Relaxed structures: Fm-3m TiN(100) on Fm-3m NiSi2(110)

9 cells of TiN(100) on 4 of NiSi2(110), with [01-2] along [1-1-1]; the film is strained by +3.7% and −2.2% in the plane and −0.1% along its normal. The learned potential PET-MAD placed the film on the substrate, for up to three pairs of terminations. DFT then relaxed up to 6 Å on each side of the interface, with the rest of the substrate held and the rest of the film rigid, and the same atoms of each slab alone.

The strained slab of Fm-3m TiN(100) alone (54 N and 54 Ti atoms), relaxed in r2SCAN+rVV10:
108
Lattice="7.6007 5.3745 0 -7.6007 5.3745 0 0 0 24" pbc="T T F"
N -0.627 1.782 6.69
N -3.161 3.574 6.69
N 1.062 4.171 6.69
N 5.285 4.768 6.69
N -5.694 5.365 6.69
N -1.472 5.962 6.69
N 2.751 6.56 6.69
N -4.005 7.754 6.69
N 0.217 8.351 6.69
Ti 1.484 2.081 6.857
Ti -1.05 3.872 6.857
Ti 3.173 4.47 6.857
Ti -3.583 5.664 6.857
Ti 0.639 6.261 6.857
Ti 4.862 6.858 6.857
Ti -1.894 8.052 6.857
Ti 2.329 8.65 6.857
Ti -0.205 10.441 6.857
N 1.484 2.081 8.827
N -1.049 3.872 8.827
N 3.173 4.469 8.827
N -3.583 5.664 8.827
N 0.64 6.261 8.827
N 4.862 6.858 8.827
N -1.894 8.052 8.827
N 2.329 8.649 8.827
N -0.205 10.441 8.827
Ti -0.627 1.782 8.869
Ti -3.16 3.574 8.869
Ti 1.062 4.171 8.869
Ti 5.285 4.768 8.869
Ti -5.694 5.365 8.869
Ti -1.471 5.963 8.869
Ti 2.751 6.559 8.869
Ti -4.005 7.754 8.869
Ti 0.218 8.351 8.869
Ti 1.485 2.081 10.923
Ti -1.049 3.872 10.922
Ti 3.174 4.469 10.923
Ti -3.582 5.664 10.922
Ti 0.64 6.261 10.922
Ti 4.863 6.858 10.922
Ti -1.894 8.052 10.922
Ti 2.329 8.649 10.923
Ti -0.205 10.441 10.922
N -0.626 1.782 10.974
N -3.16 3.573 10.974
N 1.063 4.171 10.974
N 5.285 4.768 10.974
N -5.694 5.365 10.974
N -1.471 5.962 10.974
N 2.752 6.559 10.974
N -4.005 7.753 10.974
N 0.218 8.351 10.974
N 1.486 2.08 13.041
N -1.048 3.872 13.041
N 3.175 4.469 13.041
N -3.581 5.663 13.041
N 0.642 6.26 13.041
N 4.864 6.857 13.041
N -1.892 8.052 13.041
N 2.331 8.649 13.041
N -0.203 10.44 13.041
Ti -0.628 1.783 13.067
Ti -3.161 3.575 13.067
Ti 1.061 4.172 13.067
Ti 5.284 4.769 13.067
Ti -5.695 5.366 13.067
Ti -1.472 5.963 13.067
Ti 2.75 6.561 13.067
Ti -4.006 7.755 13.067
Ti 0.217 8.352 13.067
Ti 1.484 2.08 15.144
Ti -1.049 3.871 15.144
Ti 3.173 4.469 15.144
Ti -3.583 5.663 15.144
Ti 0.64 6.26 15.144
Ti 4.862 6.857 15.144
Ti -1.894 8.052 15.144
Ti 2.329 8.649 15.144
Ti -0.205 10.44 15.144
N -0.625 1.781 15.163
N -3.159 3.572 15.163
N 1.064 4.169 15.163
N 5.286 4.766 15.163
N -5.692 5.364 15.163
N -1.47 5.961 15.163
N 2.753 6.558 15.163
N -4.003 7.752 15.163
N 0.219 8.349 15.163
Ti -0.625 1.781 17.136
Ti -3.159 3.572 17.136
Ti 1.064 4.169 17.136
Ti 5.287 4.767 17.136
Ti -5.692 5.364 17.136
Ti -1.47 5.961 17.136
Ti 2.753 6.558 17.136
Ti -4.003 7.752 17.136
Ti 0.219 8.35 17.136
N 1.487 2.081 17.308
N -1.047 3.872 17.308
N 3.176 4.469 17.308
N -3.58 5.664 17.308
N 0.642 6.261 17.308
N 4.865 6.858 17.308
N -1.891 8.052 17.308
N 2.331 8.649 17.308
N -0.202 10.441 17.308
